Relaxed crystal structures

V10Si6B (P-31m), relaxed in r2SCAN:
{"group": "P-31m", "cell": {"a": 7.111, "c": 4.818}, "sites": [["V", "2c", "1/3", "2/3", 0], ["V", "2d", "1/3", "2/3", 0.5], ["V", "6k", 0.2439, 0, 0.2536], ["Si", "6k", 0.3984, 0, 0.747], ["B", "1a", 0, 0, 0]]}

V2MnB2 (P4/mbm), relaxed in r2SCAN:
{"group": "P4/mbm", "cell": {"a": 5.538, "c": 3.005}, "sites": [["V", "4h", 0.1769, 0.6769, 0.5], ["Mn", "2a", 0, 0, 0], ["B", "4g", 0.3854, 0.8854, 0]]}

V8B (Cmcm), relaxed in r2SCAN:
{"group": "Cmcm", "cell": {"a": 3.009, "b": 50.202, "c": 2.98}, "sites": [["V", "4c", 0, 0.0241, 0.25], ["V", "4c", 0, 0.4441, 0.25], ["V", "4c", 0, 0.0848, 0.25], ["V", "4c", 0, 0.3851, 0.25], ["V", "4c", 0, 0.1455, 0.25], ["V", "4c", 0, 0.3251, 0.25], ["V", "4c", 0, 0.2051, 0.25], ["V", "4c", 0, 0.2647, 0.25], ["B", "4c", 0, 0.4902, 0.25]]}

V5Fe4B2 (Cmmm), relaxed in r2SCAN:
{"group": "Cmmm", "cell": {"a": 2.936, "b": 28.322, "c": 2.987}, "sites": [["V", "2c", 0.5, 0, 0.5], ["V", "4j", 0, 0.3962, 0.5], ["V", "4j", 0, 0.2921, 0.5], ["Fe", "4i", 0, 0.0518, 0], ["Fe", "4i", 0, 0.1534, 0], ["B", "4i", 0, 0.2332, 0]]}

V14Fe3B2 (Cmmm), relaxed in r2SCAN:
{"group": "Cmmm", "cell": {"a": 2.957, "b": 52.554, "c": 2.978}, "sites": [["Fe", "2c", 0.5, 0, 0.5], ["Fe", "4j", 0, 0.4445, 0.5], ["V", "4i", 0, 0.0278, 0], ["V", "4i", 0, 0.0831, 0], ["V", "4j", 0, 0.3884, 0.5], ["V", "4i", 0, 0.1397, 0], ["V", "4j", 0, 0.3314, 0.5], ["V", "4i", 0, 0.1965, 0], ["V", "4j", 0, 0.2731, 0.5], ["B", "4i", 0, 0.2407, 0]]}

V9Fe4B2 (Cmmm), relaxed in r2SCAN:
{"group": "Cmmm", "cell": {"a": 2.955, "b": 40.16, "c": 2.973}, "sites": [["V", "2c", 0.5, 0, 0.5], ["V", "4i", 0, 0.0365, 0], ["V", "4i", 0, 0.1084, 0], ["V", "4i", 0, 0.18, 0], ["V", "4j", 0, 0.2801, 0.5], ["Fe", "4j", 0, 0.4267, 0.5], ["Fe", "4j", 0, 0.3548, 0.5], ["B", "4i", 0, 0.2379, 0]]}

V6Fe3B (Cmcm), relaxed in r2SCAN:
{"group": "Cmcm", "cell": {"a": 2.971, "b": 54.715, "c": 2.956}, "sites": [["V", "4c", 0, 0.0224, 0.25], ["V", "4c", 0, 0.4488, 0.25], ["V", "4c", 0, 0.0778, 0.25], ["V", "4c", 0, 0.1306, 0.25], ["V", "4c", 0, 0.1835, 0.25], ["V", "4c", 0, 0.2884, 0.25], ["Fe", "4c", 0, 0.3953, 0.25], ["Fe", "4c", 0, 0.3425, 0.25], ["Fe", "4c", 0, 0.2366, 0.25], ["B", "4c", 0, 0.4911, 0.25]]}

V6Fe3B (Cmcm), relaxed in r2SCAN:
{"group": "Cmcm", "cell": {"a": 2.963, "b": 55.476, "c": 2.949}, "sites": [["V", "4c", 0, 0.0221, 0.25], ["V", "4c", 0, 0.4495, 0.25], ["V", "4c", 0, 0.0771, 0.25], ["V", "4c", 0, 0.13, 0.25], ["V", "4c", 0, 0.1831, 0.25], ["V", "4c", 0, 0.236, 0.25], ["Fe", "4c", 0, 0.3964, 0.25], ["Fe", "4c", 0, 0.3432, 0.25], ["Fe", "4c", 0, 0.2896, 0.25], ["B", "4c", 0, 0.4912, 0.25]]}

V12Fe5B2 (Cmmm), relaxed in r2SCAN:
{"group": "Cmmm", "cell": {"a": 2.952, "b": 52.359, "c": 2.968}, "sites": [["Fe", "2c", 0.5, 0, 0.5], ["Fe", "4j", 0, 0.4431, 0.5], ["Fe", "4i", 0, 0.1404, 0], ["V", "4i", 0, 0.0281, 0], ["V", "4i", 0, 0.0841, 0], ["V", "4j", 0, 0.3866, 0.5], ["V", "4j", 0, 0.3314, 0.5], ["V", "4i", 0, 0.1965, 0], ["V", "4j", 0, 0.2734, 0.5], ["B", "4i", 0, 0.2407, 0]]}

V11Fe6B2 (Cmmm), relaxed in r2SCAN:
{"group": "Cmmm", "cell": {"a": 2.953, "b": 52.133, "c": 2.972}, "sites": [["V", "2c", 0.5, 0, 0.5], ["V", "4j", 0, 0.4437, 0.5], ["V", "4j", 0, 0.3877, 0.5], ["V", "4i", 0, 0.1414, 0], ["V", "4i", 0, 0.1962, 0], ["V", "4j", 0, 0.2733, 0.5], ["Fe", "4i", 0, 0.0285, 0], ["Fe", "4i", 0, 0.0851, 0], ["Fe", "4j", 0, 0.3309, 0.5], ["B", "4i", 0, 0.2407, 0]]}

V12Fe5B2 (Cmmm), relaxed in PBEsol:
{"group": "Cmmm", "cell": {"a": 2.893, "b": 50.93, "c": 2.905}, "sites": [["Fe", "2c", 0.5, 0, 0.5], ["Fe", "4j", 0, 0.4455, 0.5], ["Fe", "4i", 0, 0.1384, 0], ["V", "4i", 0, 0.0268, 0], ["V", "4i", 0, 0.0816, 0], ["V", "4j", 0, 0.3888, 0.5], ["V", "4j", 0, 0.3332, 0.5], ["V", "4i", 0, 0.1951, 0], ["V", "4j", 0, 0.2743, 0.5], ["B", "4i", 0, 0.2405, 0]]}

V12Fe5B2 (Amm2), relaxed in r2SCAN:
{"group": "Amm2", "cell": {"a": 2.969, "b": 2.954, "c": 51.972}, "sites": [["B", "2a", 0, 0, 0.0094], ["B", "2a", 0, 0, 0.4906], ["V", "2a", 0, 0, 0.0539], ["Fe", "2a", 0, 0, 0.1104], ["V", "2a", 0, 0, 0.1674], ["Fe", "2a", 0, 0, 0.2219], ["V", "2a", 0, 0, 0.2778], ["V", "2a", 0, 0, 0.3333], ["Fe", "2a", 0, 0, 0.3897], ["V", "2a", 0, 0, 0.4461], ["V", "2b", 0.5, 0, 0.5236], ["V", "2b", 0.5, 0, 0.582], ["V", "2b", 0.5, 0, 0.6376], ["Fe", "2b", 0.5, 0, 0.6937], ["V", "2b", 0.5, 0, 0.7483], ["Fe", "2b", 0.5, 0, 0.8055], ["V", "2b", 0.5, 0, 0.8624], ["V", "2b", 0.5, 0, 0.918], ["V", "2b", 0.5, 0, 0.9764]]}

V12Fe5B2 (P4/mbm), relaxed in r2SCAN:
{"group": "P4/mbm", "cell": {"a": 5.817, "c": 26.94}, "sites": [["V", "4g", 0.1801, 0.6801, 0], ["B", "8k", 0.3925, 0.8925, 0.0556], ["V", "4e", 0, 0, 0.0556], ["V", "8k", 0.1942, 0.6942, 0.1092], ["V", "4e", 0, 0, 0.1686], ["V", "4f", 0, 0.5, 0.1757], ["V", "8k", 0.2454, 0.7454, 0.2302], ["Fe", "4e", 0, 0, 0.2824], ["Fe", "4f", 0, 0.5, 0.2823], ["Fe", "8k", 0.25, 0.75, 0.3369], ["V", "4e", 0, 0, 0.3884], ["V", "4f", 0, 0.5, 0.3884], ["V", "8k", 0.25, 0.75, 0.4462], ["Fe", "2b", 0, 0, 0.5], ["Fe", "2c", 0, 0.5, 0.5]]}
